Relaxed structures: In0.5625Al0.25Ga0.1875As/GaSb on In0.6Ga0.4As(001)

Each layer is strained to the substrate's lattice, and an alloy is one quasirandom cell.

Bulk In0.5625Al0.25Ga0.1875As, strained in its (001) plane (4 Al, 16 As, 3 Ga and 9 In atoms), relaxed in r2SCAN+rVV10:
32
Lattice="8.3608 0 0 0 8.3608 0 0 0 11.7552" pbc="T T T"
Al 4.211 4.212 0.691
In 8.324 4.219 0.685
Al 4.213 8.33 0.683
In 8.326 8.327 0.685
As 2.19 0.001 2.06
As 2.195 4.18 2.088
As 6.157 4.287 2.201
As 6.168 8.256 2.175
In 2.145 2.075 3.648
In 2.138 6.287 3.642
Ga 6.216 6.289 3.645
In 6.219 2.076 3.651
As 8.252 6.274 5.025
As 0.003 2.093 5.144
As 4.287 6.37 5.167
As 4.181 1.987 5.289
In 4.217 4.217 6.662
In 8.317 4.223 6.659
Al 4.217 8.321 6.672
In 8.321 8.323 6.663
As 2.195 8.248 8.079
As 6.161 0 8.195
As 2.097 4.284 8.164
As 6.255 4.177 8.281
In 2.151 2.067 9.578
Al 6.224 2.073 9.589
Ga 2.143 6.285 9.565
Ga 6.224 6.285 9.579
As 0.006 6.285 10.83
As 8.26 2.082 10.932
As 4.182 6.271 11.025
As 4.299 2.09 11.132

Bulk GaSb, strained in its (001) plane (GaSb), relaxed in r2SCAN+rVV10:
{"group": "I-4m2", "cell": {"a": 4.18, "c": 6.28}, "sites": [["Ga", "2a", 0, 0, 0], ["Sb", "2d", 0, 0.5, 0.75]]}

A superlattice of the two layers (6 Al, 24 As, 28 Ga, 14 In and 24 Sb atoms), relaxed in r2SCAN:
96
Lattice="8.3608 0 0 0 8.3608 0 0 0 36.4901" pbc="T T T"
Al 4.198 4.202 0.711
In 8.335 4.201 0.727
Al 4.2 8.34 0.692
In 8.335 8.341 0.672
As 2.183 0.001 2.078
As 2.199 4.179 2.127
As 6.154 4.272 2.211
As 6.173 8.27 2.163
Ga 6.215 6.293 3.639
In 2.147 2.068 3.675
In 6.219 2.07 3.673
In 2.137 6.292 3.668
As 8.244 6.276 5.033
As 0.002 2.093 5.16
As 4.294 6.374 5.174
As 4.184 1.984 5.307
In 4.216 4.219 6.669
In 8.311 4.225 6.67
Al 4.219 8.319 6.683
In 8.317 8.323 6.674
As 2.195 8.248 8.08
As 6.158 0 8.2
As 2.096 4.283 8.171
As 6.252 4.175 8.291
In 2.152 2.063 9.584
Al 6.221 2.068 9.595
Ga 2.144 6.288 9.565
Ga 6.222 6.288 9.581
As 0.004 6.297 10.821
As 8.257 2.067 10.93
As 4.182 6.274 11.027
As 4.301 2.085 11.141
Al 4.211 4.215 12.441
In 8.319 4.221 12.405
Al 4.212 8.326 12.451
In 8.319 8.322 12.456
As 2.178 4.183 13.806
As 2.188 8.359 13.828
As 6.173 4.298 13.933
As 6.162 8.245 13.955
In 2.127 2.096 15.382
In 6.233 2.097 15.382
In 2.119 6.265 15.386
Ga 6.226 6.266 15.421
As 8.266 6.269 16.835
As 8.358 2.092 16.911
As 4.263 6.265 16.915
As 4.181 2.096 16.994
Ga 8.337 4.199 18.236
Ga 8.337 8.343 18.235
Ga 4.2 4.199 18.299
Ga 4.2 8.342 18.29
Sb 2.073 4.204 19.813
Sb 2.075 8.338 19.809
Sb 6.283 -0.001 19.855
Sb 6.285 4.183 19.858
Ga 2.083 2.09 21.358
Ga 6.277 2.09 21.413
Ga 2.083 6.272 21.403
Ga 6.277 6.272 21.417
Sb 0.014 2.09 22.961
Sb 4.167 2.091 22.951
Sb 0.004 6.272 22.979
Sb 4.177 6.271 22.968
Ga 0.006 0.005 24.533
Ga 4.176 0.005 24.53
Ga 0.006 4.176 24.533
Ga 4.176 4.177 24.531
Sb 2.088 0.001 26.102
Sb 6.274 0.002 26.094
Sb 2.089 4.181 26.104
Sb 6.275 4.179 26.096
Ga 2.084 2.09 27.667
Ga 6.28 2.09 27.665
Ga 2.085 6.273 27.67
Ga 6.28 6.272 27.667
Sb 0.002 2.09 29.246
Sb 4.182 2.088 29.212
Sb 4.181 6.274 29.22
Sb 0.004 6.273 29.254
Ga 0.007 0.006 30.829
Ga 4.18 0.006 30.78
Ga 0.008 4.176 30.824
Ga 4.18 4.176 30.77
Sb 2.119 0.012 32.38
Sb 6.249 0.004 32.364
Sb 2.122 4.168 32.369
Sb 6.247 4.177 32.353
Ga 6.226 2.096 33.93
Ga 2.144 6.266 33.923
Ga 6.225 6.266 33.917
Ga 2.145 2.095 33.971
Sb 8.346 2.107 35.426
Sb 0.002 6.254 35.384
Sb 4.209 2.096 35.602
Sb 4.186 6.266 35.558
